Relaxed surfaces of Rb2WO4 (C2/m)

Miller indices refer to the conventional cell with roughly a = 12.8 Å, b = 6.3 Å, c = 7.9 Å, beta = 115.8°. A slab's termination, or an adsorbate's site, needn't be the most stable one. Unless it was free, the lattice is the bulk crystal's, which may come from another functional.

A (001) slab (16 O, 8 Rb and 4 W atoms), relaxed in r2SCAN:
28
Lattice="6.271 0 0 -3.1355 6.4364 0 0 0 28.3019" pbc="T T F"
O 3.136 3.498 8.034
O 0 0.031 8.139
Rb 0 2.846 8.777
Rb 3.136 0.711 8.959
W 3.136 4.948 9.066
O -1.666 4.879 10.081
O 1.666 4.879 10.081
O 1.453 1.574 11.147
O 4.818 1.574 11.147
W 0 1.482 12.172
Rb 0 5.749 12.29
Rb 3.136 3.555 12.426
O 3.136 6.388 13.088
O 0 2.897 13.261
O 3.136 0.126 15.041
O 3.136 3.071 15.214
Rb 3.136 5.904 15.875
Rb 0 3.71 16.012
W 3.136 1.54 16.13
O 1.682 1.449 17.155
O 4.589 1.449 17.155
O -1.666 4.58 18.221
O 1.666 4.58 18.221
W 3.136 4.511 19.236
Rb 0 2.312 19.343
Rb 3.136 0.176 19.525
O 3.136 2.992 20.163
O 3.136 5.961 20.268

A (001) slab (16 O, 8 Rb and 4 W atoms), relaxed in r2SCAN:
28
Lattice="6.271 0 0 -3.1355 6.4364 0 0 0 28.9645" pbc="T T F"
O -1.471 4.936 8.051
O 1.471 4.936 8.051
W 0 4.889 9.03
Rb 3.136 2.877 9.068
Rb 0 0.467 9.193
O 0 3.332 9.929
O 0 6.348 10.078
O 3.136 3.535 11.809
O 0 0.049 11.965
Rb 0 2.867 12.687
Rb 3.136 0.685 12.804
W 3.136 4.958 12.889
O -1.683 4.877 13.914
O 1.683 4.877 13.914
O 1.452 1.56 15.05
O 4.819 1.56 15.05
W 0 1.478 16.076
Rb 0 5.751 16.16
Rb 3.136 3.57 16.278
O 3.136 6.388 17
O 0 2.901 17.155
O 3.136 0.088 18.887
O 3.136 3.105 19.035
Rb 3.136 5.969 19.771
W 3.136 1.548 19.934
Rb 0 3.559 19.897
O 1.664 1.501 20.914
O 4.607 1.501 20.914

A (100) slab (16 O, 8 Rb and 4 W atoms), relaxed in r2SCAN:
28
Lattice="6.271 0 0 0 7.8663 0 0 0 27.2608" pbc="T T F"
Rb 0 3.295 8.079
O 3.136 2.69 8.785
O 1.692 5.132 9.358
O 4.579 5.132 9.358
Rb 3.136 7.858 9.635
W 3.136 4.177 9.769
O 0 1.394 9.974
O 3.136 3.862 11.53
W 0 0.85 11.666
Rb 0 4.981 11.724
O 1.458 7.725 11.945
O 4.814 7.725 11.945
O 0 2.258 12.761
Rb 3.136 1.815 13.562
Rb 3.136 6.051 13.699
O 0 5.608 14.5
O 1.458 0.141 15.316
O 4.814 0.141 15.316
Rb 0 2.885 15.537
W 0 7.017 15.595
O 3.136 4.004 15.731
O 0 6.472 17.287
W 3.136 3.689 17.491
Rb 3.136 0.008 17.626
O 1.692 2.734 17.902
O 4.579 2.734 17.902
O 3.136 5.177 18.476
Rb 0 4.572 19.182

A (20-1) slab (16 O, 8 Rb and 4 W atoms), relaxed in r2SCAN:
28
Lattice="6.271 0 0 3.1355 7.7045 0 0 0 26.9468" pbc="T T F"
Rb 6.271 5.667 8.108
O 3.136 6.136 8.925
O 1.649 3.695 9.223
O 4.622 3.695 9.223
Rb 6.271 1.29 9.278
O 3.136 0.222 9.537
W 3.136 4.543 9.725
W 3.136 0.509 11.291
O 3.136 4.735 11.501
O 1.675 1.424 11.744
O 4.596 1.424 11.744
Rb 6.271 3.82 11.794
O 6.271 6.671 12.195
Rb 3.136 7.14 13.051
Rb 3.136 3.089 13.896
O 6.271 3.559 14.752
O 1.46 1.101 15.203
O 4.811 1.101 15.203
Rb 6.271 6.41 15.153
O 3.136 5.494 15.446
W 6.271 2.016 15.656
W 3.136 5.686 17.222
O 6.271 2.303 17.41
Rb 3.136 1.235 17.669
O 4.622 6.535 17.724
O 7.92 6.535 17.724
O 3.136 4.093 18.021
Rb 6.271 4.563 18.839

A (11-1) slab (24 O, 12 Rb and 6 W atoms), relaxed in r2SCAN:
42
Lattice="7.1595 0 0 1.344 8.2088 0 0 0 29.6361" pbc="T T F"
Rb 1.947 3.797 8.066
O 3.173 1.243 8.459
Rb 5.98 0.158 8.738
O 4.363 4.998 8.674
O 6.417 2.912 9.034
O 7.134 5.65 9.46
W 5.782 4.479 9.602
W 2.779 1.079 10.178
O 1.365 0.01 10.386
O 2.31 2.689 10.785
O 4.231 0.502 11.058
O 5.299 4.336 11.315
Rb 2.469 5.568 11.256
Rb 6.871 1.916 11.976
Rb 6.232 6.599 12.823
O 0.853 4.22 13.357
Rb 3.6 2.983 13.462
O 1.582 7.88 13.623
O 3.679 5.868 13.967
O 2.947 0.415 14.576
W 2.996 7.392 14.593
W 7.497 3.988 15.043
O 6.202 2.756 15.06
O 6.814 5.512 15.669
O 1.752 3.5 16.013
Rb 5.548 0.189 16.174
O 2.48 7.16 16.279
Rb 4.26 4.781 16.813
Rb 2.277 1.255 17.66
O 5.194 7.044 18.321
Rb 8.024 5.812 18.38
O 4.918 2.669 18.578
O 6.839 0.482 18.851
O 0.624 3.161 19.25
W 6.369 2.093 19.458
W 4.711 6.902 20.034
O 3.359 5.73 20.176
O 2.732 0.26 20.602
Rb 3.169 3.013 20.898
O 6.13 6.382 20.962
O 5.976 1.928 21.177
Rb 1.387 7.583 21.57
